Relaxed structures from a DFT study of the aqueous equilibrium [Sc(H2O)7]³⁺ + H3SiO4⁻ ⇌ [Sc(H3SiO4)(H2O)5]²⁺ + 2 H2O; ligand, in any protonation state: silicate

They can include metastable forms and fragments. Learned potentials proposed many of the starting structures.

A dissolved species (15 H, 10 O, 1 Sc and 1 Si atoms, charge +2, singlet), relaxed in B3LYP-D4 in a continuum of water:
27
pbc="F F F"
Sc 0.643 0.208 0.394
O -0.206 -0.215 -1.314
Si -1.542 -0.681 -2.062
O -2.741 -0.467 -0.933
O -1.875 0.14 -3.443
O -1.516 -2.227 -2.611
O 0.214 2.394 0.348
O 2.442 -1.091 0.53
O 1.266 0.731 2.461
O 0.02 -1.807 1.199
O -1.431 0.521 1.196
O 2.282 1.13 -0.851
H -3.665 -0.661 -1.149
H -1.933 1.106 -3.394
H -1.301 -2.929 -1.98
H 0.927 3.051 0.388
H -0.491 2.704 0.939
H 2.624 -1.655 1.299
H 3.299 -0.76 0.217
H 1.566 0.045 3.079
H 0.766 1.375 2.987
H 0.407 -2.598 0.79
H -0.93 -1.989 1.277
H -1.65 0.176 2.076
H -2.107 0.165 0.568
H 1.976 1.662 -1.603
H 2.957 1.669 -0.405

A dissolved species (13 H, 9 O, 1 Sc and 1 Si atoms, charge +2, singlet), relaxed in B3LYP-D4 in a continuum of water:
24
pbc="F F F"
Sc 0.014 -0.44 -0.752
O 0.063 -0.465 1.184
Si -0.023 0.39 2.541
O 1.377 0.458 3.388
O -0.497 1.896 2.031
O -1.051 -0.216 3.662
O 0.496 -2.53 -1.011
O 0.151 -0.191 -2.934
O -2.041 -1.042 -1.087
O -0.749 1.574 -0.621
O 2.081 0.198 -0.854
H 2.173 0.775 2.935
H -0.622 2.616 2.666
H -1.975 -0.36 3.41
H 0.825 -2.901 -1.847
H 0.859 -3.076 -0.294
H -0.636 -0.172 -3.502
H 0.84 0.318 -3.392
H -2.733 -0.399 -1.314
H -2.271 -1.875 -1.532
H -0.559 2.274 -1.265
H -0.711 1.963 0.289
H 2.517 0.577 -0.073
H 2.472 0.629 -1.631

A dissolved species (17 H, 11 O, 1 Sc and 1 Si atoms, charge +2, singlet), relaxed in B3LYP-D4 in a continuum of water:
30
pbc="F F F"
Sc -0.323 -0.248 0.526
O -0.271 0.729 -1.215
Si 0.737 1.187 -2.36
O 1.644 -0.072 -2.936
O 1.811 2.205 -1.621
O 0.031 1.863 -3.675
O -1.818 -1.332 2.051
O -2.518 0.178 -0.004
O -1.004 1.391 1.876
O 0.861 -1.153 2.231
O 1.492 -1.365 -0.411
O 1.545 1.106 0.888
O -0.992 -2.14 -0.458
H -0.525 1.581 2.699
H -2.634 0.297 -0.959
H 1.646 -1.137 -1.353
H -1.856 -2.535 -0.256
H 1.779 1.659 0.109
H 1.774 -0.848 2.353
H -0.653 2.537 -3.542
H -1.919 -0.915 2.922
H 2.597 2.512 -2.098
H 1.311 -0.589 -3.685
H -3.17 -0.482 0.28
H -1.949 1.414 2.1
H -0.352 -2.868 -0.501
H 2.339 -1.198 0.032
H -1.632 -2.267 2.233
H 0.47 -1.203 3.117
H 1.582 1.693 1.658

A dissolved species (15 H, 10 O, 1 Sc and 1 Si atoms, charge +2, singlet), relaxed in B3LYP-D4 in a continuum of water:
27
pbc="F F F"
Sc -0.485 0.02 -0.671
O 1.462 1.368 2.295
Si 0.531 0.014 2.501
O -0.518 0.033 1.295
O 1.431 -1.357 2.315
O -0.095 -0.044 4.011
O 1.174 1.537 -0.442
O 0.214 -0.081 -2.773
O -2.724 0.002 -0.49
O -1.098 -2.084 -1.029
O 1.34 -1.319 -0.457
O -1.236 1.972 -1.402
H 2.204 1.553 2.89
H 2.17 -1.548 2.913
H -0.533 0.742 4.37
H 1.969 1.41 -0.983
H 1.481 1.636 0.489
H 0.394 -0.919 -3.229
H -0.086 0.548 -3.448
H -3.274 0.083 -1.287
H -3.114 -0.721 0.028
H -1.91 -2.306 -1.512
H -0.412 -2.705 -1.319
H 1.558 -1.519 0.483
H 2.159 -0.985 -0.854
H -2.025 2.069 -1.959
H -0.576 2.602 -1.733

A dissolved species with 12 outer waters (37 H, 21 O, 1 Sc and 1 Si atoms, charge +2, singlet), relaxed in B3LYP-D4 in a continuum of water:
60
pbc="F F F"
Sc 0.246 -0.863 -0.085
O 0.094 -1.054 1.856
Si -0.158 -0.303 3.253
O 1.195 -0.183 4.169
O -0.731 1.206 2.858
O -1.21 -1.064 4.259
O 1.048 -2.812 -0.432
O 0.509 -0.319 -2.25
O -1.632 -1.684 -0.701
O -0.762 1.051 0.148
O 2.219 0.066 0.08
H 1.953 0.232 3.698
H -1.325 1.685 3.499
H -2.077 -1.312 3.908
H 1.169 -3.05 -1.382
H 1.825 -3.174 0.088
H -0.295 0.094 -2.668
H 1.227 0.341 -2.393
H -2.346 -1.025 -0.908
H -1.672 -2.402 -1.395
H -0.549 1.836 -0.418
H -0.845 1.334 1.089
H 2.494 0.439 0.967
H 2.384 0.777 -0.591
O 2.252 1.774 -1.989
H 1.493 2.401 -1.937
H 2.956 2.211 -2.491
O -2.3 2.467 4.612
H -2.106 3.416 4.676
H -3.243 2.424 4.385
O 0.964 -2.905 -3.146
H 0.908 -1.925 -3.078
H 1.619 -3.105 -3.831
O -5.962 0.476 -0.76
H -6.332 1.365 -0.637
H -6.25 -0.018 0.024
O -1.617 -3.617 -2.544
H -2.24 -3.471 -3.271
H -0.724 -3.463 -2.93
O 2.923 1.099 2.436
H 2.456 1.975 2.4
H 3.866 1.289 2.557
O -1.599 1.057 -3.191
H -2.357 0.827 -2.598
H -1.932 1.025 -4.1
O -0.206 2.915 -1.713
H -0.522 3.831 -1.689
H -0.75 2.446 -2.388
O -3.268 0.388 -1.163
H -4.237 0.454 -0.975
H -2.8 0.902 -0.482
O 1.208 3.181 2.308
H 1.074 3.454 1.387
H 0.469 2.56 2.493
O 3.142 -3.621 0.956
H 3.78 -2.957 0.592
H 3.491 -4.488 0.699
O 4.544 -1.535 -0.099
H 3.745 -0.965 -0.137
H 4.792 -1.682 -1.025

A dissolved species with 12 outer waters (39 H, 22 O, 1 Sc and 1 Si atoms, charge +2, singlet), relaxed in B3LYP-D4 in a continuum of water:
63
pbc="F F F"
Sc -1.091 -0.014 -0.23
O 0.999 1.144 2.768
Si -0.024 -0.138 2.919
O -1.112 -0.036 1.749
O 0.79 -1.557 2.693
O -0.643 -0.054 4.441
O 0.868 1.233 0.013
O -0.795 -0.119 -2.403
O -3.305 0.184 -0.122
O -1.94 -2.064 -0.576
O 0.636 -1.564 -0.039
O -1.579 2.077 -0.697
H 1.879 1.131 3.229
H 1.648 -1.696 3.181
H -1.214 -0.777 4.742
H 1.661 0.777 -0.367
H 1.056 1.346 0.976
H -0.448 -0.934 -2.854
H -0.379 0.647 -2.882
H -3.691 0.068 -1.017
H -3.754 -0.466 0.481
H -2.81 -2.143 -0.996
H -1.385 -2.794 -0.933
H 0.809 -1.714 0.923
H 1.489 -1.233 -0.418
H -2.399 2.317 -1.206
H -0.876 2.685 -1.011
O -3.605 0.047 -2.875
H -2.638 -0.11 -2.913
H -4.012 -0.561 -3.51
O 2.752 -0.313 -1.138
H 2.686 -0.313 -2.135
H 3.688 -0.411 -0.908
O 3.354 2.151 6.473
H 4.205 2.107 6.937
H 3.136 3.097 6.455
O 3.388 1.005 4.007
H 4.127 1.378 3.501
H 3.415 1.449 4.894
O 0.008 -3.782 -1.454
H 0.482 -3.17 -0.844
H 0.218 -4.685 -1.172
O 3.099 -1.733 4.052
H 3.819 -2.171 3.572
H 3.336 -0.775 4.064
O 0.506 1.845 -3.703
H 0.628 2.562 -3.036
H 0.081 2.256 -4.471
O 0.683 3.463 -1.528
H 1.031 2.826 -0.864
H 1.027 4.338 -1.293
O 2.314 -0.307 -3.78
H 1.753 0.496 -3.851
H 1.674 -1.049 -3.832
O 0.275 -2.245 -3.673
H 0.227 -2.961 -2.995
H -0.198 -2.576 -4.451
O -3.696 2.719 -2.247
H -4.5 2.925 -1.747
H -3.836 1.81 -2.596
O -4.407 -1.538 1.637
H -5.368 -1.653 1.574
H -4.042 -2.424 1.486

A dissolved species with 12 outer waters (41 H, 23 O, 1 Sc and 1 Si atoms, charge +2, singlet), relaxed in B3LYP-D4 in a continuum of water:
66
pbc="F F F"
Sc -0.426 -0.172 0.079
O 0.021 1.247 -1.191
Si 0.822 1.717 -2.5
O 1.687 0.44 -3.097
O 1.921 2.889 -2.133
O -0.193 2.333 -3.631
O -1.55 -1.542 1.556
O -2.503 0.167 -0.661
O -1.142 1.431 1.407
O 0.999 -0.348 1.82
O 1.672 -0.947 -0.761
O 1.983 3.192 0.683
O -0.817 -2.002 -1.182
H -0.802 1.43 2.334
H -2.551 0.492 -1.597
H 1.737 -0.637 -1.699
H -1.708 -2.382 -0.989
H 1.881 3.231 -0.294
H 1.897 0.011 1.618
H -1.097 1.937 -3.606
H -1.921 -1.124 2.376
H 2.86 2.575 -2.062
H 1.392 -0.004 -3.939
H -3.099 -0.605 -0.612
H -2.126 1.492 1.501
H -0.167 -2.732 -1.035
H 2.395 -0.473 -0.301
H -0.917 -2.229 1.873
H 1.106 -1.301 2.058
H 2.504 3.976 0.913
O 0.674 -3.031 2.156
H 0.956 -3.441 1.305
H 0.913 -3.65 2.862
O 3.259 0.817 0.8
H 2.853 1.726 0.847
H 4.004 0.815 1.419
O -0.194 1.036 3.937
H 0.284 1.72 4.464
H 0.476 0.508 3.458
O -3.33 -2.494 -0.267
H -3.931 -3.25 -0.188
H -2.909 -2.364 0.612
O -1.431 -1.504 -3.87
H -1.15 -1.731 -2.953
H -1.991 -2.24 -4.162
O -2.529 -0.335 3.784
H -2.804 -0.863 4.549
H -1.72 0.162 4.058
O -3.787 1.441 2.078
H -3.545 0.772 2.758
H -4.331 0.961 1.435
O 0.78 -0.776 -5.292
H 1.31 -1.548 -5.545
H -0.034 -1.144 -4.869
O 4.358 1.782 -1.69
H 5.074 2.396 -1.465
H 4.11 1.361 -0.839
O 1.271 -3.599 -0.451
H 1.759 -4.287 -0.927
H 1.735 -2.747 -0.619
O -2.523 0.917 -3.284
H -3.371 1.119 -3.707
H -2.245 0.03 -3.627
O 1.007 3.007 5.416
H 1.445 3.673 4.862
H 1.7 2.703 6.024

A dissolved species with 12 outer waters (41 H, 23 O, 1 Sc and 1 Si atoms, charge +2, singlet), relaxed in B3LYP-D4 in a continuum of water:
66
pbc="F F F"
Sc 0.183 0.525 0.808
O -0.794 3.039 4.411
Si 0.252 1.86 3.964
O 0.36 1.658 2.383
O 1.696 2.247 4.639
O -0.29 0.391 4.54
O -0.766 -0.974 2.271
O 1.783 -1.035 1.443
O -2.04 0.725 0.559
O 2.224 1.277 0.18
O 2.586 -0.411 -1.908
O 0.11 -0.806 -0.968
O -0.12 2.227 -0.547
H -1.644 2.955 3.914
H 2.448 1.83 4.159
H -0.605 0.315 5.452
H -1.677 -1.28 2.066
H -0.761 -0.597 3.184
H 1.456 -1.937 1.675
H 2.467 -1.18 0.77
H -2.363 1.153 -0.276
H -2.535 -0.126 0.634
H 2.874 1.231 0.907
H 2.567 0.729 -0.57
H 2.369 0.007 -2.771
H 3.294 -1.079 -2.064
H -0.229 -1.732 -0.8
H 1.028 -0.869 -1.347
H -0.961 2.307 -1.057
H 0.602 2.551 -1.148
O 0.523 -3.399 1.994
H 0.752 -4.067 2.657
H -0.096 -2.775 2.427
O -2.496 1.928 -1.785
H -3.16 2.551 -2.166
H -2.175 1.335 -2.5
O -4.342 3.713 -2.74
H -4.08 4.144 -3.57
H -5.204 3.313 -2.936
O -2.952 -1.792 0.899
H -3.797 -2.233 1.068
H -2.387 -2.414 0.377
O -2.915 2.453 2.72
H -3.643 1.964 3.133
H -2.589 1.859 2.009
O -0.959 -3.164 -0.356
H -1.021 -3.898 -1.015
H -0.426 -3.497 0.398
O 1.659 3.139 -2.36
H 1.654 2.405 -3.02
H 2.56 3.146 -2.001
O 4.551 -2.29 -2.295
H 5.344 -2.122 -1.761
H 4.264 -3.178 -2.031
O -1.062 0.13 -3.298
H -1.47 -0.598 -3.792
H -0.725 -0.273 -2.461
O 1.461 0.959 -4.025
H 0.524 0.659 -3.923
H 1.641 0.978 -4.977
O 3.409 0.89 2.847
H 4.312 0.612 3.063
H 2.926 0.064 2.647
O -1.156 -5.198 -2.183
H -1.982 -5.173 -2.693
H -0.455 -5.176 -2.854
